Relaxed surfaces of CaZrSi2O7 (C2)

Miller indices refer to the conventional cell with roughly a = 6.8 Å, b = 8.7 Å, c = 4.7 Å, beta = 101.7°. A slab's termination, or an adsorbate's site, needn't be the most stable one. Unless it was free, the lattice is the bulk crystal's, which may come from another functional.

A (20-1) slab (8 Ca, 56 O, 16 Si and 8 Zr atoms), relaxed in r2SCAN+rVV10 with the first 38 atoms held:
88
Lattice="6.7776 0 0 -2.5331 13.3165 0 0 0 27.0414" pbc="T T F"
O 3.514 4.498 11.575
O 2.248 11.157 11.575
O 4.469 1.985 11.928
O 3.202 8.643 11.928
Ca -0.081 2.469 12.018
Si 3.186 2.96 11.994
Si -0.209 5.771 12.042
Zr 3.264 6.511 12.018
Ca -1.348 9.128 12.018
Si 1.919 9.619 11.994
Si -1.476 12.429 12.042
Zr 1.998 13.17 12.018
O 6.637 0.19 12.108
O 5.37 6.849 12.108
O 1.24 6.381 12.461
O -0.026 13.039 12.461
O -0.547 4.476 12.971
O -1.813 11.135 12.971
O 2.579 2.872 13.521
O 1.312 9.53 13.521
O 4.738 0.102 14.071
O 3.472 6.76 14.071
O 6.275 2.213 14.581
O 5.009 8.871 14.581
O -0.814 6.358 14.933
O -2.081 13.016 14.933
Ca 2.68 0.184 15.023
Si 5.947 0.675 15
Si 2.552 3.485 15.047
Zr -0.752 4.226 15.023
Ca 1.413 6.842 15.023
Si 4.68 7.333 15
Si 1.285 10.144 15.047
Zr -2.019 10.884 15.023
O 1.353 4.563 15.114
O 0.087 11.222 15.114
O 4.001 4.095 15.466
O 2.735 10.753 15.466
O 3.953 7.364 7.572
O 4.429 11.714 8.091
O 5.688 4.711 8.167
Ca 3.631 5.296 8.253
O 1.473 4.209 8.582
O 0.222 10.925 8.646
O 1.906 0.289 8.73
O 0.536 6.83 8.744
O 3.755 2.553 8.942
Si 0.166 5.23 8.946
Si -1.031 11.987 8.906
Si 3.732 8.068 8.963
O 2.429 9.116 8.96
Ca 2.537 11.361 8.983
Zr 1.683 2.225 9.103
Zr 0.344 8.783 9.098
Si 4.889 1.715 9.628
O -1.665 8.806 9.569
O -0.37 2.129 9.668
O 4.617 0.179 9.939
O 3.354 6.831 10.011
O -1.348 11.802 10.548
O -0.018 5.032 10.586
O 1.998 2.331 11.064
O 0.684 9.092 11.068
O 2.23 2.167 15.965
O 0.924 8.878 16.005
O 5.272 0.639 16.488
O 3.962 7.428 16.467
O -0.431 4.318 17.039
O -1.743 11.054 17.106
O 1.076 6.46 17.446
O -0.079 13.151 17.388
Si -0.298 11.605 17.46
Zr 2.111 2.003 17.945
Zr 0.74 8.331 17.952
Si 5.447 0.979 18.125
O 2.015 3.965 18.149
Si 0.671 4.958 18.099
Si 4.054 7.667 18.109
O 0.714 10.604 18.114
Ca 2.986 11.009 18.131
O 0.176 1.646 18.292
O -1.221 8.374 18.322
O 4.172 2.011 18.446
O 2.776 8.732 18.402
Ca 4.663 4.407 18.722
O 3.84 6.358 18.927
O 2.824 12.946 18.941
O -0.093 5.082 19.464

A (001) slab (6 Ca, 42 O, 12 Si and 6 Zr atoms), relaxed in r2SCAN+rVV10 with the first 28 atoms held:
66
Lattice="6.8446 0 0 0 8.6432 0 0 0 28.7751" pbc="T T F"
Si 4.497 4.312 11.726
Si 1.075 8.633 11.726
O 2.96 3.857 12.095
O 6.382 8.178 12.095
Si 1.423 4.312 12.464
Si 4.845 8.633 12.464
O 1.904 0.057 13.109
O 5.326 4.378 13.109
O 4.825 1.384 13.303
O 1.403 5.706 13.303
O 0.877 3.1 13.404
O 4.3 7.421 13.404
Ca 2.498 1.851 14.388
Zr 5.92 2.776 14.388
Ca 5.92 6.172 14.388
Zr 2.498 7.097 14.388
O 4.118 3.1 15.371
O 0.696 7.421 15.371
O 0.17 1.384 15.472
O 3.592 5.706 15.472
O 3.091 0.057 15.666
O 6.514 4.378 15.666
Si 3.572 4.312 16.311
Si 0.15 8.633 16.311
O 2.035 3.857 16.68
O 5.457 8.178 16.68
Si 0.498 4.312 17.049
Si 3.92 8.633 17.049
O 5.331 0.148 6.404
Si 4.967 0.085 7.875
Si 1.469 4.472 8.422
O 3.346 0.103 8.455
O 6.737 4.495 8.52
O 2.354 5.737 8.561
O 1.884 2.982 8.685
O 5.599 1.368 8.837
O 5.293 7.371 8.822
Zr 3.432 7.163 9.69
Zr 6.742 2.631 9.755
Ca 3.379 1.835 9.883
Ca 6.62 6.271 10.114
O 1.602 7.475 10.72
O 5.042 3.132 10.758
O 1.077 1.404 10.907
O 4.485 5.713 10.904
O 4.002 0.042 11.107
O 0.649 4.356 11.05
O 0.924 0.035 17.725
O 4.416 4.363 17.668
O 3.933 1.391 17.871
O 0.496 5.726 17.868
O 3.375 7.454 18.017
O 6.816 3.153 18.055
Ca 1.798 1.949 18.661
Ca 5.038 6.157 18.893
Zr 1.676 6.953 19.02
Zr 4.985 2.842 19.085
O 2.818 5.689 19.938
O 3.124 3.049 19.953
O 6.533 7.304 20.09
O 6.063 1.415 20.214
O 1.68 0.174 20.255
O 5.071 4.424 20.321
Si 0.104 0.15 20.353
Si 3.45 4.407 20.9
O 3.086 4.47 22.371

A (20-1) slab (4 Ca, 28 O, 8 Si and 4 Zr atoms), relaxed in r2SCAN+rVV10 with the first 20 atoms held:
44
Lattice="6.7776 0 0 1.2665 6.6582 0 0 0 26.4914" pbc="T T F"
O 4.802 2.389 11.065
O 3.015 4.293 11.575
O 5.663 4.761 11.928
Ca 4.336 0.382 12.018
Si 1.07 0.873 12.042
Si 4.465 3.683 11.994
Zr 0.991 4.424 12.018
O 7.831 6.555 12.108
O 0.741 2.411 12.461
O 2.278 0.299 12.971
O 4.438 3.07 13.521
O 7.563 4.674 14.071
O 5.776 6.578 14.581
O 0.38 0.388 14.933
Zr 2.485 0.051 15.023
Ca 7.097 2.667 15.023
Si 3.831 3.158 15.047
Si 7.226 5.968 15
O 2.548 2.182 15.114
O 3.502 4.696 15.466
O 7.202 5.252 7.609
O 3.101 6.555 8.127
Ca 2.461 4.537 8.433
O 2.953 2.254 8.642
O 6.99 1.913 8.779
O 5.079 4.156 8.874
Si 1.692 1.224 8.967
Si 6.359 5.206 8.969
Zr 5.018 2.083 9.09
O 4.708 0.056 9.541
O 7.474 4.573 10.047
O 1.826 0.905 10.603
O 5.017 2.596 16.04
O 7.107 5.321 16.524
O 2.361 0.314 17.16
O 0.59 2.311 17.56
Si 2.005 1.658 17.941
Zr 5.333 2.367 17.969
Ca 3.115 4.938 17.987
Si 6.743 5.494 18.142
O 3.236 2.649 18.226
O 5.088 0.437 18.355
O 5.461 4.44 18.402
O 1.244 5.125 18.992

A (132) slab (7 Ca, 49 O, 14 Si and 7 Zr atoms), relaxed in r2SCAN+rVV10 with the first 33 atoms held:
77
Lattice="7.6548 0 0 3.3907 10.6108 0 0 0 27.7694" pbc="T T F"
O 6.8 7.41 11.796
O 4.818 3.218 11.911
O 4.025 0.104 12.005
Ca 6.26 1.452 12.01
Si 2.724 1.068 12.165
Zr 8.229 8.829 12.309
Si 3.927 9.403 12.342
O 10.024 9.867 12.446
O 1.373 0.198 12.517
O 9.563 7.176 12.519
O 7.968 3.348 12.556
O 2.913 2.029 13.466
O 4.322 8.448 13.58
O 3.529 5.334 13.675
Ca 5.763 6.682 13.68
Si 2.228 6.298 13.835
Zr 4.342 3.448 13.979
Si 7.695 4.023 14.012
O 6.137 4.486 14.116
O 5.676 1.795 14.189
O 8.532 5.428 14.187
O 7.471 8.578 14.225
O 2.417 7.26 15.136
Ca 1.876 1.302 15.35
O 8.09 3.067 15.25
O 10.688 10.564 15.345
Si 5.996 0.918 15.505
Zr 3.846 8.678 15.648
Si 7.199 9.253 15.681
O 5.641 9.716 15.786
O 4.645 0.047 15.857
O 3.584 3.198 15.895
O 5.18 7.025 15.859
O 7.035 1.331 7.379
Ca 4.959 1.689 7.918
O 7.619 10.049 8.285
O 9.95 8.276 8.546
O 1.363 0.022 8.806
Si 7.656 0.932 8.771
Si 8.983 9.418 9.014
O 4.848 3.366 9.238
O 6.102 7.376 9.218
Zr 6.038 9.311 9.545
O 6.387 0.157 9.582
O 7.739 2.239 9.783
Ca 2.973 6.958 10.235
O 7.795 5.401 10.285
O 8.137 8.825 10.294
O 2.881 4.639 10.537
Si 6.553 6.411 10.486
Si 4.448 4.087 10.58
Zr 8.789 3.603 10.731
O 5.163 5.599 10.839
O 2.453 1.968 10.876
O 4.403 8.775 10.925
O 6.183 1.899 16.822
O 7.52 8.257 16.906
Si 5.439 6.177 17.246
Ca 9.133 6.565 17.174
Zr 7.693 3.222 17.333
O 6.69 5.1 17.254
O 1.185 1.334 17.379
Si 3.368 3.885 17.379
O 3.998 5.42 17.43
O 2.748 8.572 17.438
O 1.764 4.284 17.477
O 8.276 10.286 18.417
O 5.655 7.262 18.47
O 3.887 3.041 18.601
Si 9.579 9.3 18.634
Zr 6.782 8.887 18.764
Si 0.853 0.791 18.866
Ca 5.41 1.681 19.063
O 7.739 2.233 19.291
O 10.628 10.374 19.285
O 5.533 10.463 19.31
O 8.685 8.123 19.386

A (11-1) slab (3 Ca, 21 O, 6 Si and 3 Zr atoms), relaxed in r2SCAN+rVV10 with the first 11 atoms held:
33
Lattice="5.5126 0 0 -1.8374 6.5238 0 0 0 25.5234" pbc="T T F"
O -1.186 4.965 11.281
O 2.449 3.164 11.636
Zr 3.336 1.226 11.753
Si 3.015 4.568 12.192
O 1.91 5.763 12.192
O -0.406 1.984 12.528
O 1.964 1.055 13.304
Si 0.675 1.947 13.744
O 3.627 4.39 13.691
Ca 0.1 5.433 14.042
O 1.137 3.41 14.242
O 3.474 0.505 7.631
O -0.321 2.682 7.858
O 2.586 3.122 8.235
Zr 2.171 5.166 8.151
Si 3.835 2.002 8.299
O 3.883 5.726 8.835
O 0.814 4.96 9.572
O 4.099 1.618 9.919
Ca 0.731 2.617 9.852
Si -0.543 5.762 10.026
O 1.685 0.696 10.515
O -0.011 1.022 14.973
Zr 2.891 3.857 15.504
O 1.71 5.85 15.827
O 3.136 1.927 15.937
Si 4.348 0.834 16.123
O -0.777 4.686 16.161
Si 0.585 5.068 17.02
O 1.542 3.759 17.164
O 4.963 0.963 17.557
Ca 1.494 1.553 17.859
O 0.378 6.067 18.19

A (110) slab (6 Ca, 42 O, 12 Si and 6 Zr atoms), relaxed in r2SCAN+rVV10 with the first 24 atoms held:
66
Lattice="5.5126 0 0 -1.7223 13.926 0 0 0 25.62" pbc="T T F"
O 4.327 1.528 10.938
O 3.752 6.17 10.938
O 3.178 10.812 10.938
Si 3.015 2.036 11.791
Si 2.441 6.678 11.791
Si 1.867 11.32 11.791
Ca 0.1 4.044 12.168
Ca -0.474 8.686 12.168
Ca -1.049 13.328 12.168
O 2.449 0.766 12.608
O 1.875 5.408 12.608
O 1.3 10.05 12.608
O 3.627 3.15 12.81
O 3.053 7.792 12.81
O 2.479 12.434 12.81
O 1.137 3.027 13.927
O 0.563 7.669 13.927
O -0.011 12.311 13.927
O 5.107 0.803 14.086
O 4.533 5.445 14.086
O 3.959 10.087 14.086
Zr 2.762 4.373 14.25
Zr 2.188 9.015 14.25
Zr 1.614 13.657 14.25
O 0.098 1.943 8.508
O -1.14 11.273 8.535
O -0.522 6.632 8.562
O 3.059 2.225 8.677
O 2.723 5.044 8.837
O 2.344 9.346 8.853
O 2.032 13.719 8.876
Zr 1.488 3.281 9.097
Zr 0.762 8.039 9.136
Zr 0.232 12.781 9.14
Si 4.298 1.301 9.227
Si 4.152 5.499 9.453
Si 3.615 10.203 9.458
O -0.227 4.406 9.844
O -0.688 9.12 9.874
O -0.858 13.912 10.028
O 1.256 7.348 10.877
O 0.682 11.866 10.857
O 1.804 2.804 11.003
Si 0.087 6.413 14.836
Si 0.559 1.844 14.887
Si -0.495 11.038 14.87
O 1.441 5.606 15.235
O 0.838 10.2 15.317
O 2.118 1.283 15.483
O 4.964 2.289 16.043
O 2.811 8.367 16.064
O 2.167 13.172 16.081
O 2.844 3.706 16.223
O -1.216 11.545 16.232
O -0.498 6.763 16.322
Si 3.351 2.191 16.542
Si 3.876 7.689 17.169
Si 3.202 12.369 17.153
Ca 1.539 5.263 17.414
Ca 1.227 9.535 17.52
O -0.785 8.783 17.934
O 3.099 1.632 17.968
O 2.937 6.699 18.019
O 2.087 11.525 17.967
O -1.474 13.382 18.033
Ca 0.668 13.463 18.049
